Relaxed structures: TiPd2Ag4

Hydrostatic pressure was applied to TiPd2Ag4. The atoms and the lattice relaxed at each pressure.

TiPd2Ag4 (C2/m), at 5 GPa, relaxed in r2SCAN (VASP):
{"group": "C2/m", "cell": {"a": 9.371, "b": 3.729, "c": 6.354, "beta": 96.35}, "sites": [["Ag", "4i", 0.1443, 0, 0.431], ["Ag", "4i", 0.2184, 0.5, 0.1426], ["Pd", "4i", 0.0606, 0.5, 0.7282], ["Ti", "2a", 0, 0, 0]]}

TiPd2Ag4 (C2/m), at 5 GPa, relaxed in PBEsol (GPAW):
{"group": "C2/m", "cell": {"a": 9.169, "b": 3.767, "c": 6.238, "beta": 96.45}, "sites": [["Ag", "4i", 0.1447, 0, 0.429], ["Ag", "4i", 0.2175, 0.5, 0.1413], ["Pd", "4i", 0.0623, 0.5, 0.7248], ["Ti", "2a", 0, 0, 0]]}

TiPd2Ag4 (C2/m), at 10 GPa, relaxed in r2SCAN (VASP):
{"group": "C2/m", "cell": {"a": 9.232, "b": 3.723, "c": 6.271, "beta": 96.33}, "sites": [["Ag", "4i", 0.1445, 0, 0.4302], ["Ag", "4i", 0.218, 0.5, 0.1421], ["Pd", "4i", 0.0616, 0.5, 0.7262], ["Ti", "2a", 0, 0, 0]]}

TiPd2Ag4 (C2/m), at 10 GPa, relaxed in PBEsol (GPAW):
{"group": "C2/m", "cell": {"a": 9.062, "b": 3.747, "c": 6.176, "beta": 96.46}, "sites": [["Ag", "4i", 0.1447, 0, 0.4287], ["Ag", "4i", 0.2172, 0.5, 0.1411], ["Pd", "4i", 0.063, 0.5, 0.7237], ["Ti", "2a", 0, 0, 0]]}

TiPd2Ag4 (C2/m), at 20 GPa, relaxed in r2SCAN (VASP):
{"group": "C2/m", "cell": {"a": 9.029, "b": 3.699, "c": 6.148, "beta": 96.35}, "sites": [["Ag", "4i", 0.1447, 0, 0.4294], ["Ag", "4i", 0.2175, 0.5, 0.1416], ["Pd", "4i", 0.0629, 0.5, 0.724], ["Ti", "2a", 0, 0, 0]]}

TiPd2Ag4 (C2/m), at 20 GPa, relaxed in PBEsol (GPAW):
{"group": "C2/m", "cell": {"a": 8.894, "b": 3.71, "c": 6.078, "beta": 96.49}, "sites": [["Ag", "4i", 0.1447, 0, 0.4282], ["Ag", "4i", 0.2168, 0.5, 0.1409], ["Pd", "4i", 0.0639, 0.5, 0.7223], ["Ti", "2a", 0, 0, 0]]}
